Relaxed structures: Fm-3m SrO(100) on P63mc CuI(11-20)

4 cells of SrO(100) on 1 of CuI(11-20), with [01-1] along [0001]; the film is strained by +0.3% and −4.4% in the plane and +1.2% along its normal. The learned potential PET-MAD placed the film on the substrate, for up to three pairs of terminations. DFT then relaxed up to 6 Å on each side of the interface, with the rest of the substrate held and the rest of the film rigid, and the same atoms of each slab alone.

The interface (18 Cu, 18 I, 28 O and 28 Sr atoms), relaxed in r2SCAN+rVV10:
92
Lattice="6.9639 0 0 0 7.3022 0 0 0 50.4" pbc="T T F"
I 1.312 2.45 7.689
I 4.803 4.864 7.697
Cu 3.454 3.116 8.95
Cu 6.943 4.194 8.973
Cu 0.102 1.648 9.747
Cu 3.582 5.674 9.747
I 4.588 1.029 9.912
I 1.107 6.29 9.915
Cu 3.58 2.435 11.775
Cu 0.1 4.87 11.769
I 1.001 2.471 12.028
I 4.482 4.836 12.025
Cu 0.002 1.217 14.057
I 4.383 1.217 14.057
I 0.901 6.085 14.057
Cu 3.484 6.085 14.057
I 0.901 2.434 16.165
Cu 3.484 2.434 16.165
Cu 0.002 4.868 16.165
I 4.383 4.868 16.165
Cu 0.002 1.217 18.273
I 4.383 1.217 18.273
I 0.901 6.085 18.273
Cu 3.484 6.085 18.273
I 0.944 2.453 20.315
I 4.423 4.848 20.314
Cu 3.534 2.403 20.441
Cu 0.048 4.893 20.435
Cu 0.013 1.184 22.349
Cu 3.494 6.124 22.346
I 4.424 1.205 22.596
I 0.941 6.099 22.586
I 4.584 4.747 24.248
I 1.1 2.552 24.259
Cu 3.716 2.074 24.962
Cu 0.233 5.31 24.96
O 3.829 1.872 26.901
O 0.346 5.507 26.889
Sr 5.524 0.008 26.99
Sr 2.041 0.075 26.989
Sr 5.604 3.634 27.136
Sr 2.123 3.747 27.128
O 0.288 1.806 27.39
O 3.771 5.579 27.383
O 2.072 0.047 29.702
O 5.554 0.032 29.701
Sr 0.335 1.849 29.744
Sr 3.817 1.848 29.705
O 2.076 3.691 29.692
O 5.558 3.694 29.695
Sr 0.336 5.534 29.708
Sr 3.816 5.534 29.741
Sr 2.074 0.04 32.313
Sr 5.556 0.04 32.313
O 0.333 1.866 32.313
O 3.815 1.866 32.313
Sr 2.074 3.691 32.313
Sr 5.556 3.691 32.313
O 0.333 5.517 32.313
O 3.815 5.517 32.313
O 2.074 0.04 34.919
O 5.556 0.04 34.919
Sr 0.333 1.866 34.919
Sr 3.815 1.866 34.919
O 2.074 3.691 34.919
O 5.556 3.691 34.919
Sr 0.333 5.517 34.919
Sr 3.815 5.517 34.919
Sr 2.074 0.04 37.524
Sr 5.556 0.04 37.524
O 0.333 1.866 37.524
O 3.815 1.866 37.524
Sr 2.074 3.691 37.524
Sr 5.556 3.691 37.524
O 0.333 5.517 37.524
O 3.815 5.517 37.524
O 2.073 0.041 40.124
O 5.555 0.041 40.124
Sr 0.333 1.867 40.129
Sr 3.815 1.867 40.129
O 2.073 3.692 40.124
O 5.555 3.692 40.124
Sr 0.333 5.518 40.129
Sr 3.815 5.518 40.129
O 0.332 1.862 42.63
O 3.813 1.862 42.63
O 0.332 5.513 42.63
O 3.813 5.513 42.63
Sr 2.074 0.04 42.713
Sr 5.556 0.04 42.713
Sr 2.074 3.691 42.713
Sr 5.556 3.691 42.713

The strained slab of Fm-3m SrO(100) alone (28 O and 28 Sr atoms), relaxed in r2SCAN+rVV10:
56
Lattice="6.9639 0 0 0 7.3022 0 0 0 28.8" pbc="T T F"
Sr 2.07 0.041 6.625
Sr 5.552 0.041 6.625
Sr 2.07 3.692 6.625
Sr 5.552 3.692 6.625
O 0.328 1.865 6.69
O 3.81 1.865 6.69
O 0.328 5.516 6.69
O 3.81 5.516 6.69
O 2.07 0.041 9.173
O 5.552 0.041 9.173
Sr 0.329 1.866 9.2
Sr 3.811 1.866 9.2
O 2.07 3.692 9.173
O 5.552 3.692 9.173
Sr 0.329 5.518 9.2
Sr 3.811 5.518 9.2
Sr 2.07 0.041 11.794
Sr 5.552 0.041 11.794
O 0.329 1.867 11.794
O 3.811 1.867 11.794
Sr 2.07 3.692 11.794
Sr 5.552 3.692 11.794
O 0.329 5.518 11.794
O 3.811 5.518 11.794
O 2.07 0.041 14.4
O 5.552 0.041 14.4
Sr 0.329 1.867 14.4
Sr 3.811 1.867 14.4
O 2.07 3.692 14.4
O 5.552 3.692 14.4
Sr 0.329 5.518 14.4
Sr 3.811 5.518 14.4
Sr 2.07 0.041 17.006
Sr 5.552 0.041 17.006
O 0.329 1.867 17.006
O 3.811 1.867 17.006
Sr 2.07 3.692 17.006
Sr 5.552 3.692 17.006
O 0.329 5.518 17.006
O 3.811 5.518 17.006
O 2.07 0.042 19.606
O 5.552 0.042 19.606
Sr 0.33 1.867 19.61
Sr 3.812 1.867 19.61
O 2.07 3.693 19.606
O 5.552 3.693 19.606
Sr 0.33 5.519 19.61
Sr 3.812 5.519 19.61
O 0.328 1.863 22.112
O 3.81 1.863 22.112
O 0.328 5.514 22.112
O 3.81 5.514 22.112
Sr 2.07 0.04 22.194
Sr 5.552 0.04 22.194
Sr 2.07 3.692 22.194
Sr 5.552 3.692 22.194
